Relaxed structures: P63/mmc Tb(10-10) on Pm-3m BaZrO3(100)

5 cells of Tb(10-10) on 6 of BaZrO3(100), with [2-423] along [012]; the film is strained by +3.2% and −0.1% in the plane and −1.1% along its normal. The learned potential PET-MAD placed the film on the substrate, for up to three pairs of terminations. DFT then relaxed up to 6 Å on each side of the interface, with the rest of the substrate held and the rest of the film rigid, and the same atoms of each slab alone.

The interface (Ba30O90Tb40Zr30), relaxed in r2SCAN+rVV10:
190
Lattice="4.1947 8.3894 0 -8.3894 8.3894 0 0 0 44.8" pbc="T T F"
O -2.106 6.287 6.747
O 2.089 6.287 6.747
O -6.301 10.481 6.747
O -2.106 10.481 6.747
O 2.089 10.481 6.747
O -2.106 14.676 6.747
Ba -4.188 4.197 6.897
Ba 0.007 4.197 6.897
Ba -8.383 8.392 6.897
Ba -4.188 8.392 6.897
Ba 0.007 8.392 6.897
Ba -4.188 12.586 6.897
Zr -2.097 2.097 8.789
O -0.001 2.091 8.815
O -2.099 4.192 8.814
O 2.095 4.192 8.814
Zr -6.291 6.291 8.789
O -4.196 6.285 8.815
Zr -2.097 6.291 8.789
O -0.001 6.285 8.815
Zr 2.098 6.291 8.789
O -6.294 8.387 8.814
O -2.1 8.387 8.814
O 2.095 8.387 8.814
Zr -6.291 10.486 8.789
O -4.196 10.48 8.815
Zr -2.097 10.486 8.789
O -0.001 10.48 8.815
O -2.099 12.582 8.814
O -4.196 14.675 8.815
O -2.098 6.29 10.939
O 2.097 6.29 10.939
O -6.292 10.485 10.939
O -2.098 10.485 10.939
O 2.097 10.485 10.939
O -2.098 14.68 10.939
Ba 0 -0.001 10.962
Ba -4.195 4.194 10.962
Ba 0 4.194 10.962
Ba -4.194 8.389 10.962
Ba 0 8.389 10.962
Ba -4.194 12.583 10.962
Zr -2.097 2.097 13.029
O 0 2.097 13.029
O -2.097 4.195 13.029
O 2.097 4.195 13.029
Zr -6.292 6.292 13.029
O -4.195 6.292 13.029
Zr -2.097 6.292 13.029
O 0 6.292 13.029
Zr 2.097 6.292 13.029
O -6.292 8.389 13.029
O -2.097 8.389 13.029
O 2.097 8.389 13.029
Zr -6.292 10.487 13.029
O -4.195 10.487 13.029
Zr -2.097 10.487 13.029
O 0 10.487 13.029
O -2.097 12.584 13.029
O -4.195 14.681 13.029
Ba 0 0 15.126
O -2.097 2.097 15.126
Ba -4.195 4.195 15.126
Ba 0 4.195 15.126
O -6.292 6.292 15.126
O -2.097 6.292 15.126
O 2.097 6.292 15.126
Ba -4.195 8.389 15.126
Ba 0 8.389 15.126
O -6.292 10.487 15.126
O -2.097 10.487 15.126
Ba -4.195 12.584 15.126
Zr -2.097 2.097 17.224
O 0 2.097 17.224
O -2.097 4.195 17.224
O 2.097 4.195 17.224
Zr -6.292 6.292 17.224
O -4.195 6.292 17.224
Zr -2.097 6.292 17.224
O 0 6.292 17.224
Zr 2.097 6.292 17.224
O -6.292 8.389 17.224
O -2.097 8.389 17.224
O 2.097 8.389 17.224
Zr -6.292 10.487 17.224
O -4.195 10.487 17.224
Zr -2.097 10.487 17.224
O 0 10.487 17.224
O -2.097 12.584 17.224
O -4.195 14.681 17.224
Ba 0 0 19.321
O -2.097 2.097 19.321
Ba -4.195 4.195 19.321
Ba 0 4.195 19.321
O -6.292 6.292 19.321
O -2.097 6.292 19.321
O 2.097 6.292 19.321
Ba -4.195 8.389 19.321
Ba 0 8.389 19.321
O -6.292 10.487 19.321
O -2.097 10.487 19.321
Ba -4.195 12.584 19.321
O -2.09 4.194 21.411
O 2.082 4.188 21.378
Zr -6.295 6.303 21.443
O -4.196 6.292 21.448
Zr -2.098 6.314 21.391
O -0.001 6.324 21.361
Zr 2.084 6.269 21.392
O -6.285 8.405 21.448
O -2.111 8.399 21.428
Zr -6.282 10.501 21.436
O -4.178 10.503 21.371
Zr -2.096 10.485 21.39
O -0.009 10.47 21.364
O -4.202 14.651 21.424
O 0.008 2.095 21.499
O 2.119 8.366 21.451
Zr 2.094 10.477 21.458
O -2.087 12.593 21.475
Ba -4.138 4.207 23.431
Ba -0.114 4.176 23.447
O 2.007 6.154 23.519
O -2.003 6.252 23.471
O -6.344 6.394 23.546
Ba 4.153 8.316 23.491
Ba 0.061 8.431 23.455
Ba -4.28 8.457 23.537
O -2.081 10.481 23.519
O 1.917 10.466 23.522
O -6.024 10.578 23.548
Ba -4.144 12.583 23.491
O 0.028 2.05 24.998
O -4.195 6.218 25.472
Zr -2.22 6.455 25.496
O -2.078 4.222 25.638
Zr 1.988 6.146 25.575
O -1.818 8.467 25.633
Zr -2.047 10.577 25.562
O -1.818 12.621 25.595
O -4.292 14.708 25.583
O 1.921 8.275 25.732
Zr -6.394 10.507 25.653
Zr -2.172 14.715 25.707
Zr -1.842 2.055 25.806
O -0.099 6.342 25.767
O -6.246 8.428 25.784
O -4.088 10.586 25.752
O 0.093 10.505 25.903
O 1.796 4.159 26.115
Tb -4.059 4.19 27.064
Tb 0.005 8.464 27.237
Tb -0.597 4.825 27.497
Tb 3.373 7.515 27.682
Tb -6.334 8.574 28.174
Tb -3.782 10.44 28.163
Tb -6.147 12.305 28.477
Tb -3.355 7.044 28.879
Tb -2.581 13.721 28.969
Tb -1.072 1.884 29.073
Tb -1.105 10.921 30.36
Tb 1.183 6.405 30.453
Tb -2.267 4.525 30.664
Tb -4.663 9.29 31.029
Tb -3.781 16.181 31.031
Tb 0.845 2.964 31.645
Tb -4.258 12.757 31.586
Tb -1.685 7.777 31.746
Tb -5.098 5.969 31.793
Tb 1.692 9.558 31.848
Tb -0.463 5.308 33.862
Tb 2.893 6.986 33.862
Tb -6.336 8.664 33.862
Tb -2.98 10.342 33.862
Tb 0.376 12.02 33.862
Tb -0.888 1.951 34.873
Tb -3.405 6.985 34.873
Tb -0.049 8.663 34.873
Tb -5.922 12.018 34.873
Tb -2.566 13.696 34.873
Tb -2.15 4.462 36.863
Tb 1.206 6.14 36.863
Tb -4.667 9.495 36.863
Tb -1.311 11.173 36.863
Tb -3.828 16.207 36.863
Tb 0.786 2.786 37.882
Tb -5.087 6.141 37.882
Tb -1.731 7.819 37.882
Tb 1.625 9.497 37.882
Tb -4.248 12.853 37.882

The strained slab of P63/mmc Tb(10-10) alone (Tb40), relaxed in r2SCAN+rVV10:
40
Lattice="4.1947 8.3894 0 -8.3894 8.3894 0 0 0 24" pbc="T T F"
Tb -0.451 5.341 6.919
Tb 2.907 7.013 6.918
Tb -6.317 8.683 6.917
Tb -2.961 10.36 6.918
Tb 0.39 12.046 6.918
Tb -0.866 1.978 7.963
Tb -3.385 7.01 7.968
Tb -0.027 8.691 7.967
Tb -5.901 12.044 7.961
Tb -2.547 13.72 7.964
Tb -2.126 4.493 9.89
Tb 1.231 6.173 9.889
Tb -4.642 9.53 9.89
Tb -1.286 11.208 9.891
Tb -3.801 16.241 9.888
Tb 0.81 2.818 10.912
Tb -5.064 6.173 10.912
Tb -1.706 7.85 10.911
Tb 1.65 9.528 10.912
Tb -4.226 12.885 10.912
Tb -0.442 5.338 13.093
Tb 2.914 7.016 13.093
Tb -6.315 8.694 13.093
Tb -2.959 10.372 13.093
Tb 0.397 12.05 13.093
Tb -0.867 1.981 14.105
Tb -3.383 7.015 14.105
Tb -0.028 8.693 14.105
Tb -5.9 12.049 14.105
Tb -2.545 13.726 14.105
Tb -2.129 4.492 16.094
Tb 1.227 6.17 16.094
Tb -4.646 9.526 16.094
Tb -1.29 11.204 16.094
Tb -3.807 16.237 16.094
Tb 0.807 2.816 17.113
Tb -5.065 6.172 17.113
Tb -1.71 7.85 17.113
Tb 1.646 9.527 17.113
Tb -4.226 12.883 17.113

The interface (Ba30O90Tb40Zr30), relaxed in r2SCAN+rVV10:
190
Lattice="4.1947 8.3894 0 -8.3894 8.3894 0 0 0 44.8" pbc="T T F"
O 0.002 2.095 6.6
O -2.094 4.192 6.601
O -4.192 6.289 6.6
Zr -2.099 6.288 6.628
O 0.002 6.289 6.6
Zr 2.095 6.288 6.628
O -6.289 8.387 6.601
O -2.094 8.387 6.601
O 2.101 8.387 6.601
Zr -6.294 10.483 6.628
O -4.192 10.484 6.6
Zr -2.099 10.483 6.628
O 0.002 10.484 6.6
Zr 2.096 10.483 6.628
O -6.289 12.582 6.601
O -2.094 12.582 6.601
O -4.192 14.679 6.6
Zr -2.099 14.677 6.628
Ba -0.002 4.192 8.535
Ba -4.197 8.387 8.535
Ba -0.002 8.387 8.535
Ba 4.193 8.387 8.535
Ba -4.197 12.581 8.535
Ba -0.002 12.581 8.535
O -2.095 2.096 8.611
O -6.29 6.29 8.611
O -2.095 6.29 8.611
O 2.1 6.29 8.611
O -6.29 10.485 8.611
O -2.095 10.485 8.611
O 0.001 2.095 10.721
O -2.094 4.194 10.723
O -4.193 6.289 10.721
Zr -2.1 6.291 10.73
O 0.001 6.289 10.721
Zr 2.095 6.291 10.73
O -6.289 8.388 10.723
O -2.094 8.388 10.723
O 2.1 8.388 10.723
Zr -6.294 10.486 10.73
O -4.193 10.484 10.721
Zr -2.1 10.486 10.73
O 0.001 10.484 10.721
Zr 2.095 10.486 10.73
O -6.289 12.583 10.723
O -2.094 12.583 10.723
O -4.193 14.679 10.721
Zr -2.1 14.68 10.73
Ba 0 0 12.806
O -2.097 2.097 12.806
Ba -4.195 4.195 12.806
Ba 0 4.195 12.806
O -6.292 6.292 12.806
O -2.097 6.292 12.806
O 2.097 6.292 12.806
Ba -4.195 8.389 12.806
Ba 0 8.389 12.806
O -6.292 10.487 12.806
O -2.097 10.487 12.806
Ba -4.195 12.584 12.806
Zr -2.097 2.097 14.903
O 0 2.097 14.903
O -2.097 4.195 14.903
O 2.097 4.195 14.903
Zr -6.292 6.292 14.903
O -4.195 6.292 14.903
Zr -2.097 6.292 14.903
O 0 6.292 14.903
Zr 2.097 6.292 14.903
O -6.292 8.389 14.903
O -2.097 8.389 14.903
O 2.097 8.389 14.903
Zr -6.292 10.487 14.903
O -4.195 10.487 14.903
Zr -2.097 10.487 14.903
O 0 10.487 14.903
O -2.097 12.584 14.903
O -4.195 14.681 14.903
Ba 0 0 17
O -2.097 2.097 17
Ba -4.195 4.195 17
Ba 0 4.195 17
O -6.292 6.292 17
O -2.097 6.292 17
O 2.097 6.292 17
Ba -4.195 8.389 17
Ba 0 8.389 17
O -6.292 10.487 17
O -2.097 10.487 17
Ba -4.195 12.584 17
Zr -2.097 2.097 19.098
O 0 2.097 19.098
O -2.097 4.195 19.098
O 2.097 4.195 19.098
Zr -6.292 6.292 19.098
O -4.195 6.292 19.098
Zr -2.097 6.292 19.098
O 0 6.292 19.098
Zr 2.097 6.292 19.098
O -6.292 8.389 19.098
O -2.097 8.389 19.098
O 2.097 8.389 19.098
Zr -6.292 10.487 19.098
O -4.195 10.487 19.098
Zr -2.097 10.487 19.098
O 0 10.487 19.098
O -2.097 12.584 19.098
O -4.195 14.681 19.098
Ba -0.005 4.196 21.173
O -2.083 6.289 21.199
O 2.075 6.288 21.196
Ba -4.196 8.393 21.169
Ba -0.002 8.387 21.182
O -6.281 10.476 21.197
O -2.079 10.476 21.21
O 2.081 10.485 21.2
Ba -4.195 12.573 21.166
Ba 0.005 12.568 21.176
O -2.102 14.674 21.188
Ba -4.192 16.774 21.169
O 0.013 2.096 23.247
O -4.205 6.285 23.24
O -4.19 14.653 23.242
Zr -2.081 2.084 23.311
O -2.104 4.189 23.286
O 2.092 4.19 23.258
Zr -2.117 6.293 23.303
O -0.008 6.305 23.332
Zr 2.095 6.293 23.295
O -6.281 8.38 23.29
O -2.128 8.381 23.28
O 2.118 8.377 23.273
Zr -6.303 10.496 23.3
O -4.197 10.48 23.27
Zr -2.094 10.456 23.326
O -2.086 12.558 23.279
Zr -2.085 14.646 23.278
O 0.003 10.447 23.353
Ba -0.028 4.279 25.248
Ba -8.341 8.341 25.185
Ba -4.272 8.393 25.201
Ba -4.181 12.554 25.165
Ba 0.036 12.472 25.294
O -1.977 2.076 25.405
O 2.164 6.23 25.415
O -2.22 6.324 25.412
Ba 0.019 8.394 25.36
O -6.247 10.516 25.45
O -2.108 14.637 25.399
O -2.2 10.459 25.475
Tb -1.597 2.058 27.616
Tb 2.349 6.112 27.622
Tb -2.531 6.495 27.587
Tb -2.143 14.431 27.597
Tb -2.387 10.447 27.74
Tb -6.206 10.588 27.705
Tb 0.197 8.413 28.977
Tb -0.356 4.807 29.15
Tb 0.225 12.094 29.13
Tb -3.99 16.543 29.202
Tb -4.146 12.879 30.36
Tb -5.189 6.254 30.936
Tb -1.95 7.711 30.938
Tb 0.786 2.643 31.118
Tb 1.899 9.729 31.116
Tb 1.292 6.175 31.708
Tb -4.72 9.52 31.701
Tb -1.331 11.106 31.796
Tb -2.152 4.539 31.977
Tb -3.817 16.064 32.148
Tb -0.869 1.92 34.001
Tb -3.385 6.954 34.001
Tb -0.03 8.632 34.001
Tb -5.902 11.988 34.001
Tb -2.546 13.666 34.001
Tb -0.454 5.275 35.013
Tb 2.901 6.953 35.013
Tb -6.327 8.631 35.013
Tb -2.971 10.309 35.013
Tb 0.385 11.986 35.013
Tb 0.8 2.752 37.002
Tb -5.073 6.108 37.002
Tb -1.717 7.786 37.002
Tb 1.639 9.463 37.002
Tb -4.234 12.819 37.002
Tb -2.136 4.432 38.021
Tb 1.219 6.11 38.021
Tb -4.653 9.465 38.021
Tb -1.297 11.143 38.021
Tb -3.814 16.177 38.021
